Relaxed structures from a DFT study of SiH4 adsorbed on Si-terminated tetragonal MoSi2(112) precovered with 12.1 O per nm²

They can include metastable forms and reference structures, such as a clean host or a free molecule. Learned potentials proposed many of the starting structures, and made any amorphous part.

A slab (H4Mo24O15Si61), relaxed in rev-vdW-DF2 with the first 48 atoms held:
104
Lattice="12.8556 0 0 -3.222 9.6417 0 0 0 27.5" pbc="T T F"
Si 3.178 3.18 6
Si 9.606 3.18 6
Si -0.039 6.394 6
Si 6.389 6.394 6
Si 3.172 9.608 6
Si 9.6 9.608 6
Si 5.609 2.397 6.673
Si 12.036 2.397 6.673
Si 2.392 5.611 6.673
Si 8.82 5.611 6.673
Si -0.825 8.825 6.673
Si 5.603 8.825 6.673
Mo 1.581 1.583 7.321
Mo 8.009 1.583 7.321
Mo 4.793 4.797 7.321
Mo 11.22 4.797 7.321
Mo 1.576 8.011 7.321
Mo 8.004 8.011 7.321
Si 3.982 0.769 7.968
Si 10.41 0.769 7.968
Si 0.765 3.983 7.968
Si 7.193 3.983 7.968
Si 3.977 7.197 7.968
Si 10.404 7.197 7.968
Si 3.196 3.199 8.641
Si 9.624 3.199 8.641
Si -0.02 6.413 8.641
Si 6.407 6.413 8.641
Si 3.191 9.627 8.641
Si 9.619 9.627 8.641
Mo 5.597 2.385 9.289
Mo 12.024 2.385 9.289
Mo 2.38 5.599 9.289
Mo 8.808 5.599 9.289
Mo -0.836 8.813 9.289
Mo 5.591 8.813 9.289
Si 1.57 1.571 9.937
Si 7.997 1.571 9.937
Si 4.781 4.785 9.937
Si 11.209 4.785 9.937
Si 1.564 7.999 9.937
Si 7.992 7.999 9.937
Si 4 0.787 10.609
Si 10.428 0.787 10.609
Si 0.784 4.001 10.609
Si 7.212 4.001 10.609
Si 3.995 7.215 10.609
Si 10.423 7.215 10.609
Mo 9.6 3.212 11.198
Mo -0.027 6.392 11.191
Mo 6.425 6.397 11.219
Mo 3.194 9.631 11.181
Mo 3.173 3.213 11.262
Mo 9.633 9.594 11.322
Si 5.64 2.344 11.948
Si 11.915 2.394 11.983
Si 8.81 5.598 12.048
Si -0.747 8.699 11.98
Si 2.327 5.629 12.148
Si 5.564 8.797 12.079
Si 1.611 1.569 12.432
Si -1.565 4.814 12.427
Si 8.06 1.678 12.52
Si 4.84 4.905 12.494
Si 1.721 8.109 12.536
Si 8.07 8.042 12.631
Mo 4.006 0.836 13.108
Mo 10.375 0.809 13.165
Mo 0.726 3.915 13.158
Mo 7.119 4.031 13.191
Mo 4.023 7.201 13.207
Mo -2.36 7.114 13.292
Si -2.875 9.502 13.878
Si 2.796 2.862 14.025
Si 5.337 2.729 14.506
Si 8.727 5.428 14.559
Si -0.661 2.561 14.663
Si 0.89 5.739 14.727
O 12.15 0.828 14.761
O -0.052 7.103 14.781
Si -0.01 8.817 14.84
O 8.644 3.796 14.949
O 7.183 5.884 14.918
O 3.807 9.154 14.911
Si 9.585 2.384 15.048
O -1.713 9.034 15.022
Si 5.484 9.597 15.046
Si 5.51 0.287 15.108
O 3.878 3.807 15.073
O 9.989 6.26 15.087
Si 5.783 6.826 15.098
Si 3.631 5.594 15.178
O 11.001 2.963 15.743
O 5.811 1.785 15.811
O 6.154 8.274 15.807
O 2.11 5.767 15.857
O 8.785 1.311 16.035
O 1.174 9.056 16.027
O 4.876 5.945 16.21
H 0.793 2.356 16.527
H 2.369 1.012 17.761
Si 0.992 1.575 17.803
H -0.032 0.499 17.853
H 0.838 2.526 18.936

A slab (H4Mo24O15Si61), relaxed in rev-vdW-DF2 with the first 48 atoms held:
104
Lattice="12.8556 0 0 -3.222 9.6417 0 0 0 27.5" pbc="T T F"
Si 3.178 3.18 6
Si 9.606 3.18 6
Si -0.039 6.394 6
Si 6.389 6.394 6
Si 3.172 9.608 6
Si 9.6 9.608 6
Si 5.609 2.397 6.673
Si 12.036 2.397 6.673
Si 2.392 5.611 6.673
Si 8.82 5.611 6.673
Si -0.825 8.825 6.673
Si 5.603 8.825 6.673
Mo 1.581 1.583 7.321
Mo 8.009 1.583 7.321
Mo 4.793 4.797 7.321
Mo 11.22 4.797 7.321
Mo 1.576 8.011 7.321
Mo 8.004 8.011 7.321
Si 3.982 0.769 7.968
Si 10.41 0.769 7.968
Si 0.765 3.983 7.968
Si 7.193 3.983 7.968
Si 3.977 7.197 7.968
Si 10.404 7.197 7.968
Si 3.196 3.199 8.641
Si 9.624 3.199 8.641
Si -0.02 6.413 8.641
Si 6.407 6.413 8.641
Si 3.191 9.627 8.641
Si 9.619 9.627 8.641
Mo 5.597 2.385 9.289
Mo 12.024 2.385 9.289
Mo 2.38 5.599 9.289
Mo 8.808 5.599 9.289
Mo -0.836 8.813 9.289
Mo 5.591 8.813 9.289
Si 1.57 1.571 9.937
Si 7.997 1.571 9.937
Si 4.781 4.785 9.937
Si 11.209 4.785 9.937
Si 1.564 7.999 9.937
Si 7.992 7.999 9.937
Si 4 0.787 10.609
Si 10.428 0.787 10.609
Si 0.784 4.001 10.609
Si 7.212 4.001 10.609
Si 3.995 7.215 10.609
Si 10.423 7.215 10.609
Mo 3.197 3.197 11.185
Mo 9.61 3.18 11.218
Mo -0.021 6.422 11.196
Mo 6.391 6.414 11.188
Mo 9.612 9.623 11.218
Mo 3.191 9.621 11.253
Si 5.585 8.802 11.94
Si 5.574 2.438 11.991
Si 12.016 2.378 12.023
Si 2.422 5.563 11.982
Si 8.776 5.613 11.996
Si -0.816 8.807 12.137
Si 1.692 1.677 12.522
Si -1.538 4.863 12.495
Si 4.87 4.909 12.529
Si 8.099 8.042 12.53
Si 1.631 8.095 12.544
Si 8.091 1.623 12.583
Mo 0.823 3.99 13.109
Mo 7.201 4.014 13.113
Mo 10.408 7.172 13.119
Mo 10.428 0.719 13.211
Mo 4.054 0.818 13.199
Mo 3.944 7.251 13.212
Si 6.252 0.619 14.306
Si 5.754 8.716 14.438
Si 2.212 5.826 14.548
Si -2.784 9.063 14.537
Si 10.1 2.703 14.602
O 12.3 0.779 14.654
O 9.106 4.029 14.735
O 0.507 5.543 14.689
O 3.958 2.651 14.844
O 4.051 8.979 14.771
Si -0.011 2.44 14.938
O 5.663 7.06 14.879
Si 5.618 3.202 14.967
Si 2.417 3.367 15.024
Si 6.608 5.618 15.016
Si 9.491 5.741 15.017
Si -0.862 6.535 14.994
Si -0.091 9.217 15.148
O 6.329 1.768 15.538
O 11.397 2.976 15.601
O -1.654 9.539 15.639
O 8.032 6.12 15.749
O 2.792 4.824 15.762
O 0.097 7.699 15.77
O 1.31 2.525 15.986
O 5.768 4.517 16.001
O 10.855 5.806 16.016
H 3.884 0.451 16.589
Si 3.776 0.838 18.077
H 3.779 2.322 18.091
H 2.521 0.243 18.596
H 4.994 0.252 18.691

A slab (H4Mo24O15Si61), relaxed in rev-vdW-DF2 with the first 48 atoms held:
104
Lattice="12.8556 0 0 -3.222 9.6417 0 0 0 27.5" pbc="T T F"
Si 3.178 3.18 6
Si 9.606 3.18 6
Si -0.039 6.394 6
Si 6.389 6.394 6
Si 3.172 9.608 6
Si 9.6 9.608 6
Si 5.609 2.397 6.673
Si 12.036 2.397 6.673
Si 2.392 5.611 6.673
Si 8.82 5.611 6.673
Si -0.825 8.825 6.673
Si 5.603 8.825 6.673
Mo 1.581 1.583 7.321
Mo 8.009 1.583 7.321
Mo 4.793 4.797 7.321
Mo 11.22 4.797 7.321
Mo 1.576 8.011 7.321
Mo 8.004 8.011 7.321
Si 3.982 0.769 7.968
Si 10.41 0.769 7.968
Si 0.765 3.983 7.968
Si 7.193 3.983 7.968
Si 3.977 7.197 7.968
Si 10.404 7.197 7.968
Si 3.196 3.199 8.641
Si 9.624 3.199 8.641
Si -0.02 6.413 8.641
Si 6.407 6.413 8.641
Si 3.191 9.627 8.641
Si 9.619 9.627 8.641
Mo 5.597 2.385 9.289
Mo 12.024 2.385 9.289
Mo 2.38 5.599 9.289
Mo 8.808 5.599 9.289
Mo -0.836 8.813 9.289
Mo 5.591 8.813 9.289
Si 1.57 1.571 9.937
Si 7.997 1.571 9.937
Si 4.781 4.785 9.937
Si 11.209 4.785 9.937
Si 1.564 7.999 9.937
Si 7.992 7.999 9.937
Si 4 0.787 10.609
Si 10.428 0.787 10.609
Si 0.784 4.001 10.609
Si 7.212 4.001 10.609
Si 3.995 7.215 10.609
Si 10.423 7.215 10.609
Mo 3.197 3.197 11.185
Mo 9.61 3.18 11.219
Mo -0.021 6.422 11.196
Mo 6.391 6.414 11.189
Mo 9.612 9.623 11.219
Mo 3.191 9.62 11.253
Si 5.585 8.802 11.94
Si 5.574 2.438 11.99
Si 12.016 2.378 12.023
Si 2.422 5.563 11.983
Si 8.776 5.613 11.996
Si -0.816 8.807 12.137
Si 1.692 1.677 12.522
Si -1.538 4.863 12.495
Si 4.87 4.909 12.529
Si 8.099 8.042 12.53
Si 1.631 8.095 12.545
Si 8.091 1.623 12.584
Mo 0.823 3.99 13.109
Mo 7.2 4.014 13.113
Mo 10.408 7.172 13.118
Mo 10.429 0.719 13.21
Mo 4.055 0.818 13.2
Mo 3.944 7.251 13.212
Si 6.255 0.623 14.305
Si 5.754 8.716 14.439
Si 2.211 5.826 14.549
Si -2.783 9.063 14.536
Si 10.1 2.704 14.601
O 12.3 0.779 14.654
O 9.105 4.029 14.734
O 0.507 5.544 14.689
O 3.958 2.652 14.844
O 4.052 8.98 14.771
Si -0.012 2.44 14.938
O 5.663 7.061 14.879
Si 5.617 3.203 14.968
Si 2.416 3.367 15.025
Si 6.608 5.619 15.016
Si 9.491 5.741 15.017
Si -0.862 6.536 14.994
Si -0.09 9.217 15.149
O 6.329 1.77 15.539
O 11.396 2.977 15.6
O -1.653 9.539 15.638
O 8.031 6.12 15.749
O 2.791 4.824 15.763
O 0.097 7.699 15.771
O 1.308 2.526 15.986
O 5.768 4.518 16.001
O 10.855 5.806 16.016
H 3.878 0.453 16.598
Si 3.745 0.839 18.084
H 3.754 2.323 18.098
H 2.481 0.248 18.582
H 4.952 0.251 18.72

A slab (H4Mo24O15Si61), relaxed in rev-vdW-DF2 with the first 48 atoms held:
104
Lattice="12.8556 0 0 -3.222 9.6417 0 0 0 27.5" pbc="T T F"
Si 3.178 3.18 6
Si 9.606 3.18 6
Si -0.039 6.394 6
Si 6.389 6.394 6
Si 3.172 9.608 6
Si 9.6 9.608 6
Si 5.609 2.397 6.673
Si 12.036 2.397 6.673
Si 2.392 5.611 6.673
Si 8.82 5.611 6.673
Si -0.825 8.825 6.673
Si 5.603 8.825 6.673
Mo 1.581 1.583 7.321
Mo 8.009 1.583 7.321
Mo 4.793 4.797 7.321
Mo 11.22 4.797 7.321
Mo 1.576 8.011 7.321
Mo 8.004 8.011 7.321
Si 3.982 0.769 7.968
Si 10.41 0.769 7.968
Si 0.765 3.983 7.968
Si 7.193 3.983 7.968
Si 3.977 7.197 7.968
Si 10.404 7.197 7.968
Si 3.196 3.199 8.641
Si 9.624 3.199 8.641
Si -0.02 6.413 8.641
Si 6.407 6.413 8.641
Si 3.191 9.627 8.641
Si 9.619 9.627 8.641
Mo 5.597 2.385 9.289
Mo 12.024 2.385 9.289
Mo 2.38 5.599 9.289
Mo 8.808 5.599 9.289
Mo -0.836 8.813 9.289
Mo 5.591 8.813 9.289
Si 1.57 1.571 9.937
Si 7.997 1.571 9.937
Si 4.781 4.785 9.937
Si 11.209 4.785 9.937
Si 1.564 7.999 9.937
Si 7.992 7.999 9.937
Si 4 0.787 10.609
Si 10.428 0.787 10.609
Si 0.784 4.001 10.609
Si 7.212 4.001 10.609
Si 3.995 7.215 10.609
Si 10.423 7.215 10.609
Mo 3.199 3.193 11.188
Mo 9.615 3.189 11.212
Mo -0.023 6.423 11.193
Mo 6.392 6.415 11.19
Mo 3.189 9.62 11.242
Mo 9.613 9.621 11.213
Si 5.571 8.804 11.945
Si 5.588 2.422 12.009
Si 12.014 2.376 12.016
Si 2.421 5.56 11.982
Si 8.78 5.618 12.004
Si -0.832 8.808 12.123
Si 1.687 1.675 12.523
Si -1.539 4.871 12.494
Si 4.867 4.907 12.527
Si 8.101 8.047 12.532
Si 1.63 8.085 12.527
Si 8.089 1.644 12.55
Mo 0.825 3.984 13.104
Mo 7.194 4.021 13.111
Mo 10.41 7.189 13.143
Mo 10.413 0.722 13.211
Mo 4.041 0.8 13.209
Mo 3.939 7.244 13.216
Si 5.74 8.713 14.433
Si 6.121 0.524 14.46
O 12.278 0.804 14.617
Si 10.086 2.699 14.595
Si 2.209 5.803 14.551
O 9.087 4.02 14.729
O 0.501 5.513 14.701
Si -2.936 8.997 14.697
O 3.958 2.636 14.847
O 4.033 8.963 14.794
Si -0.021 2.446 14.921
O 5.662 7.059 14.888
Si -0.285 9.088 14.932
Si 5.615 3.189 14.971
Si 2.416 3.345 15.034
Si 6.596 5.609 15.015
Si 9.477 5.72 15.01
Si -0.871 6.49 15.006
O 6.324 1.755 15.562
O 11.386 2.986 15.585
O 0.075 7.689 15.739
O -1.709 9.511 15.688
O 2.791 4.804 15.764
O 8.023 6.092 15.768
O 1.287 2.517 15.976
O 5.762 4.508 16
O 10.834 5.782 16.026
H 8.792 8.482 16.104
H 6.936 8.421 17.62
Si 8.404 8.661 17.576
H 11.974 0.419 17.933
H 9.183 7.65 18.331

A slab (H4Mo24O15Si61), relaxed in rev-vdW-DF2 with the first 48 atoms held:
104
Lattice="12.8556 0 0 -3.222 9.6417 0 0 0 27.5" pbc="T T F"
Si 3.178 3.18 6
Si 9.606 3.18 6
Si -0.039 6.394 6
Si 6.389 6.394 6
Si 3.172 9.608 6
Si 9.6 9.608 6
Si 5.609 2.397 6.673
Si 12.036 2.397 6.673
Si 2.392 5.611 6.673
Si 8.82 5.611 6.673
Si -0.825 8.825 6.673
Si 5.603 8.825 6.673
Mo 1.581 1.583 7.321
Mo 8.009 1.583 7.321
Mo 4.793 4.797 7.321
Mo 11.22 4.797 7.321
Mo 1.576 8.011 7.321
Mo 8.004 8.011 7.321
Si 3.982 0.769 7.968
Si 10.41 0.769 7.968
Si 0.765 3.983 7.968
Si 7.193 3.983 7.968
Si 3.977 7.197 7.968
Si 10.404 7.197 7.968
Si 3.196 3.199 8.641
Si 9.624 3.199 8.641
Si -0.02 6.413 8.641
Si 6.407 6.413 8.641
Si 3.191 9.627 8.641
Si 9.619 9.627 8.641
Mo 5.597 2.385 9.289
Mo 12.024 2.385 9.289
Mo 2.38 5.599 9.289
Mo 8.808 5.599 9.289
Mo -0.836 8.813 9.289
Mo 5.591 8.813 9.289
Si 1.57 1.571 9.937
Si 7.997 1.571 9.937
Si 4.781 4.785 9.937
Si 11.209 4.785 9.937
Si 1.564 7.999 9.937
Si 7.992 7.999 9.937
Si 4 0.787 10.609
Si 10.428 0.787 10.609
Si 0.784 4.001 10.609
Si 7.212 4.001 10.609
Si 3.995 7.215 10.609
Si 10.423 7.215 10.609
Mo 3.199 3.193 11.187
Mo 9.613 3.187 11.214
Mo -0.023 6.422 11.194
Mo 6.39 6.415 11.19
Mo 3.189 9.621 11.244
Mo 9.615 9.622 11.223
Si 5.572 8.805 11.945
Si 5.588 2.43 12
Si 12.013 2.375 12.025
Si 2.421 5.558 11.985
Si 8.778 5.616 11.997
Si -0.819 8.803 12.119
Si 1.688 1.675 12.524
Si -1.538 4.866 12.495
Si 4.867 4.908 12.53
Si 8.093 8.045 12.528
Si 1.634 8.085 12.528
Si 8.086 1.641 12.554
Mo 0.822 3.982 13.107
Mo 7.194 4.023 13.113
Mo 10.408 7.182 13.13
Mo 10.409 0.724 13.211
Mo 4.052 0.806 13.204
Mo 3.939 7.247 13.214
Si 6.153 0.557 14.427
Si 5.738 8.718 14.442
Si 10.071 2.711 14.593
Si 2.208 5.811 14.553
Si -2.852 9.063 14.554
O 12.251 0.787 14.669
O 9.075 4.036 14.728
O 0.501 5.523 14.691
O 4.032 8.972 14.787
Si -0.036 2.446 14.939
O 3.952 2.642 14.852
O 5.649 7.063 14.881
Si 5.606 3.202 14.976
Si 2.408 3.351 15.043
Si 6.594 5.624 15.019
Si 9.473 5.742 15.018
Si -0.872 6.5 15.003
Si -0.217 9.112 14.959
O 6.331 1.773 15.552
O 11.37 3 15.579
O -1.682 9.544 15.62
O 8.018 6.132 15.747
O 0.08 7.694 15.744
O 2.79 4.812 15.764
O 1.275 2.533 15.988
O 5.76 4.521 16.001
O 10.835 5.787 16.02
H 0.472 5.21 17.668
H 11.581 3.721 18.488
Si -0.42 4.894 18.819
H -1.273 6.075 19.129
H 0.423 4.571 20.005
